Relaxed structures from a DFT study of N2H4 adsorbed on hydroxylated wurtzite ZnO(10-10), with 3.0 terminal OH, 3.0 bridging OH and 3.0 H2O per nm²

They can include metastable forms and reference structures, such as a clean host or a free molecule. Learned potentials proposed many of the starting structures, and made any amorphous part.

A slab (H36N2O80Zn64), relaxed in r2SCAN+rVV10 with the first 88 atoms held:
182
Lattice="12.9027 0 0 0 10.3924 0 0 0 31" pbc="T T F"
H 1.854 4.167 5.003
H 8.318 4.17 5.008
H 1.847 9.373 5
H 8.319 9.37 5.009
H 6.069 4.037 5.57
H 12.515 4.037 5.569
H 6.075 9.238 5.571
H 12.517 9.236 5.568
O 1.286 4.003 5.761
O 5.088 4.026 5.765
O 7.744 4.007 5.762
O 11.533 4.026 5.764
O 1.282 9.206 5.76
O 5.092 9.226 5.764
O 7.747 9.205 5.763
O 11.533 9.224 5.76
H 4.942 3.122 6.176
H 11.389 3.121 6.174
H 4.946 8.321 6.171
H 11.388 8.32 6.169
H 1.544 2.453 6.562
H 7.999 2.456 6.565
H 1.546 7.647 6.561
H 8.002 7.651 6.565
O 4.84 1.925 7.349
O 11.291 1.925 7.347
Zn 1.596 5.087 7.326
Zn 8.048 5.091 7.327
O 4.841 7.121 7.347
O 11.292 7.121 7.347
Zn 1.595 10.286 7.326
Zn 8.048 10.287 7.33
Zn 4.858 0.016 7.388
Zn 11.307 0.016 7.384
O 1.598 1.899 7.387
O 8.049 1.902 7.389
Zn 4.857 5.213 7.388
Zn 11.308 5.212 7.388
O 1.599 7.095 7.386
O 8.051 7.097 7.39
Zn 3.285 2.573 8.286
Zn 6.37 2.577 8.334
Zn 9.738 2.574 8.288
Zn 12.822 2.575 8.333
O 3.223 4.545 8.29
O 9.675 4.546 8.292
Zn 3.287 7.769 8.285
Zn 6.372 7.772 8.333
Zn 9.739 7.77 8.288
Zn 12.823 7.772 8.332
O 3.223 9.742 8.289
O 9.676 9.742 8.292
O 0.008 4.541 8.365
O 6.46 4.542 8.366
O 0.007 9.737 8.365
O 6.46 9.737 8.367
O 3.217 1.942 10.145
O 9.669 1.943 10.146
O 3.217 7.139 10.144
O 9.669 7.139 10.147
O 0 1.941 10.18
O 6.451 1.942 10.181
Zn 0.002 5.164 10.217
Zn 3.221 5.161 10.169
Zn 6.453 5.164 10.218
Zn 9.673 5.161 10.171
O 0 7.138 10.18
O 6.451 7.138 10.181
Zn 0.001 10.359 10.217
Zn 3.221 10.357 10.169
Zn 6.452 10.36 10.218
Zn 9.673 10.357 10.171
Zn 1.617 2.58 11.08
Zn 4.825 2.575 11.082
Zn 8.068 2.58 11.08
Zn 11.278 2.576 11.082
O 1.624 4.546 11.136
O 4.824 4.545 11.131
O 8.075 4.546 11.136
O 11.277 4.545 11.132
Zn 1.617 7.777 11.079
Zn 4.826 7.771 11.081
Zn 8.068 7.777 11.08
Zn 11.279 7.772 11.082
O 1.623 9.742 11.136
O 4.824 9.74 11.131
O 8.075 9.743 11.136
O 11.276 9.74 11.132
O 1.597 1.961 12.949
O 4.848 1.957 12.948
O 11.285 1.955 12.95
O 8.045 1.963 12.951
Zn 1.61 5.189 12.992
Zn 4.841 5.186 12.986
Zn 8.058 5.189 12.993
Zn 11.288 5.19 12.981
O 1.597 7.157 12.954
O 4.845 7.157 12.957
O 8.057 7.158 12.953
O 11.303 7.16 12.965
Zn 1.607 10.382 12.991
Zn 4.84 10.377 12.983
Zn 8.058 10.387 12.989
Zn 11.29 10.374 12.983
Zn 3.224 2.599 13.851
Zn 6.445 2.583 13.915
Zn 9.664 2.584 13.867
Zn 12.893 2.593 13.89
O 3.224 4.569 13.913
O 6.453 4.56 13.934
O 9.676 4.557 13.912
O 12.897 4.57 13.929
Zn 0.008 7.763 13.939
Zn 3.217 7.765 13.885
Zn 6.453 7.779 13.909
Zn 9.674 7.778 13.881
O 3.222 9.737 13.891
O 12.9 9.739 13.918
O 6.454 9.757 13.929
O 9.67 9.751 13.905
O 3.247 1.948 15.679
O 9.644 1.96 15.716
O 3.205 7.158 15.742
O 9.685 7.152 15.732
Zn 3.315 10.38 15.731
Zn 6.38 0.002 15.786
O 6.44 1.975 15.793
O 12.863 1.954 15.752
Zn 3.276 5.192 15.78
Zn 6.367 5.189 15.796
Zn 9.763 5.186 15.757
Zn 12.852 5.187 15.797
O 0.033 7.165 15.84
O 6.457 7.161 15.783
Zn 9.745 10.386 15.75
Zn 12.81 10.377 15.769
O 1.612 4.466 16.635
Zn 1.627 2.458 16.658
Zn 4.805 2.647 16.697
Zn 11.254 2.62 16.666
O 8.073 4.524 16.691
Zn 8.081 7.701 16.749
Zn 4.829 7.839 16.686
Zn 11.282 7.835 16.719
O 4.836 9.746 16.735
O 8.066 9.71 16.69
O 11.273 9.742 16.743
O 1.611 9.788 16.656
Zn 8.061 2.518 16.755
O 11.298 4.537 16.767
O 4.822 4.557 16.759
Zn 1.644 7.756 16.799
H 8.119 5.079 17.515
H 1.645 10.337 17.484
H 8.114 10.259 17.516
H 1.574 4.643 17.654
H 4.694 0.57 17.925
H 11.172 0.569 17.934
H 11.158 5.742 17.9
H 4.682 5.795 17.96
O 8.363 1.439 18.324
O 1.908 1.495 18.304
O 4.533 1.474 18.322
O 11.003 1.476 18.32
O 8.38 6.631 18.327
O 11.025 6.637 18.336
O 4.628 6.712 18.348
H 3.536 1.494 18.482
H 10.015 1.475 18.498
H 10.04 6.661 18.522
H 3.656 6.893 18.57
O 2.105 7.349 18.615
H 12.46 3.914 18.833
H 1.326 1.851 18.991
H 7.788 1.603 19.076
H 7.787 6.796 19.064
N 1.332 4.714 19.215
H 2.013 8.129 19.17
H 1.15 5.701 19.404
N 0.273 3.804 19.547
H 2.162 4.436 19.724
H 12.744 4.066 20.429

A slab (H36N2O80Zn64), relaxed in r2SCAN+rVV10 with the first 88 atoms held:
182
Lattice="12.9027 0 0 0 10.3924 0 0 0 31" pbc="T T F"
H 1.854 4.167 5.003
H 8.318 4.17 5.008
H 1.847 9.373 5
H 8.319 9.37 5.009
H 6.069 4.037 5.57
H 12.515 4.037 5.569
H 6.075 9.238 5.571
H 12.517 9.236 5.568
O 1.286 4.003 5.761
O 5.088 4.026 5.765
O 7.744 4.007 5.762
O 11.533 4.026 5.764
O 1.282 9.206 5.76
O 5.092 9.226 5.764
O 7.747 9.205 5.763
O 11.533 9.224 5.76
H 4.942 3.122 6.176
H 11.389 3.121 6.174
H 4.946 8.321 6.171
H 11.388 8.32 6.169
H 1.544 2.453 6.562
H 7.999 2.456 6.565
H 1.546 7.647 6.561
H 8.002 7.651 6.565
O 4.84 1.925 7.349
O 11.291 1.925 7.347
Zn 1.596 5.087 7.326
Zn 8.048 5.091 7.327
O 4.841 7.121 7.347
O 11.292 7.121 7.347
Zn 1.595 10.286 7.326
Zn 8.048 10.287 7.33
Zn 4.858 0.016 7.388
Zn 11.307 0.016 7.384
O 1.598 1.899 7.387
O 8.049 1.902 7.389
Zn 4.857 5.213 7.388
Zn 11.308 5.212 7.388
O 1.599 7.095 7.386
O 8.051 7.097 7.39
Zn 3.285 2.573 8.286
Zn 6.37 2.577 8.334
Zn 9.738 2.574 8.288
Zn 12.822 2.575 8.333
O 3.223 4.545 8.29
O 9.675 4.546 8.292
Zn 3.287 7.769 8.285
Zn 6.372 7.772 8.333
Zn 9.739 7.77 8.288
Zn 12.823 7.772 8.332
O 3.223 9.742 8.289
O 9.676 9.742 8.292
O 0.008 4.541 8.365
O 6.46 4.542 8.366
O 0.007 9.737 8.365
O 6.46 9.737 8.367
O 3.217 1.942 10.145
O 9.669 1.943 10.146
O 3.217 7.139 10.144
O 9.669 7.139 10.147
O 0 1.941 10.18
O 6.451 1.942 10.181
Zn 0.002 5.164 10.217
Zn 3.221 5.161 10.169
Zn 6.453 5.164 10.218
Zn 9.673 5.161 10.171
O 0 7.138 10.18
O 6.451 7.138 10.181
Zn 0.001 10.359 10.217
Zn 3.221 10.357 10.169
Zn 6.452 10.36 10.218
Zn 9.673 10.357 10.171
Zn 1.617 2.58 11.08
Zn 4.825 2.575 11.082
Zn 8.068 2.58 11.08
Zn 11.278 2.576 11.082
O 1.624 4.546 11.136
O 4.824 4.545 11.131
O 8.075 4.546 11.136
O 11.277 4.545 11.132
Zn 1.617 7.777 11.079
Zn 4.826 7.771 11.081
Zn 8.068 7.777 11.08
Zn 11.279 7.772 11.082
O 1.623 9.742 11.136
O 4.824 9.74 11.131
O 8.075 9.743 11.136
O 11.276 9.74 11.132
O 1.601 7.162 12.95
O 1.598 1.963 12.951
O 4.844 1.958 12.953
O 8.056 1.964 12.959
O 11.288 1.96 12.962
Zn 1.613 5.194 12.985
Zn 4.844 5.185 12.983
Zn 8.062 5.188 12.988
Zn 11.29 5.184 12.984
O 4.843 7.156 12.956
O 8.05 7.157 12.951
O 11.293 7.158 12.959
Zn 1.606 10.387 12.99
Zn 4.835 10.378 12.983
Zn 8.055 10.387 12.988
Zn 11.292 10.379 12.987
Zn 3.219 2.586 13.869
Zn 6.449 2.583 13.91
Zn 9.67 2.569 13.902
Zn 12.901 2.575 13.914
O 9.672 4.541 13.899
O 0.006 4.553 13.91
O 3.224 4.558 13.901
O 6.455 4.56 13.928
Zn 0.001 7.792 13.905
Zn 3.219 7.78 13.877
Zn 6.451 7.77 13.919
Zn 9.666 7.79 13.873
O 6.449 9.748 13.918
O 0.002 9.768 13.937
O 3.218 9.752 13.905
O 9.668 9.762 13.907
O 3.214 1.96 15.713
Zn 3.308 5.193 15.747
Zn 9.738 5.189 15.735
O 3.214 7.157 15.725
O 9.649 7.151 15.714
O 6.444 1.962 15.78
O 9.676 1.958 15.776
O 12.893 1.972 15.797
Zn 6.39 5.181 15.791
Zn 12.857 5.2 15.755
O 0.017 7.167 15.776
O 6.45 7.154 15.797
Zn 3.292 10.389 15.752
Zn 6.369 10.383 15.772
Zn 9.744 10.379 15.764
Zn 12.825 10.39 15.811
Zn 4.814 2.629 16.693
Zn 11.275 2.634 16.7
O 1.623 4.519 16.686
O 4.835 4.539 16.735
O 8.076 4.497 16.7
O 11.299 4.583 16.699
Zn 4.819 7.828 16.7
Zn 11.274 7.802 16.664
O 1.616 9.723 16.708
O 4.827 9.737 16.732
O 8.053 9.707 16.681
O 11.274 9.706 16.706
Zn 1.631 2.508 16.762
Zn 8.059 2.486 16.786
Zn 1.628 7.716 16.761
Zn 8.075 7.704 16.771
H 1.672 5.073 17.509
H 8.122 5.066 17.517
H 1.667 10.279 17.532
H 8.056 10.276 17.5
H 11.165 5.738 17.826
H 4.724 0.543 17.909
H 4.728 5.737 17.912
O 1.941 1.441 18.329
O 4.587 1.447 18.32
O 1.915 6.625 18.327
O 4.58 6.64 18.322
O 8.389 6.597 18.319
O 11.06 6.624 18.3
H 10.729 9.935 18.333
O 8.188 1.391 18.365
H 3.602 1.469 18.518
H 3.598 6.653 18.512
H 10.085 6.664 18.512
N 11.22 2.391 18.732
H 7.426 1.487 18.945
H 12.36 4.01 18.873
H 9.546 0.239 19.05
H 11.229 1.404 19.035
H 1.335 1.733 19.022
H 10.32 2.752 19.054
H 1.361 6.83 19.085
H 7.843 6.787 19.086
O 10.384 10.167 19.229
N 12.334 3.096 19.32
H 12.148 3.254 20.307
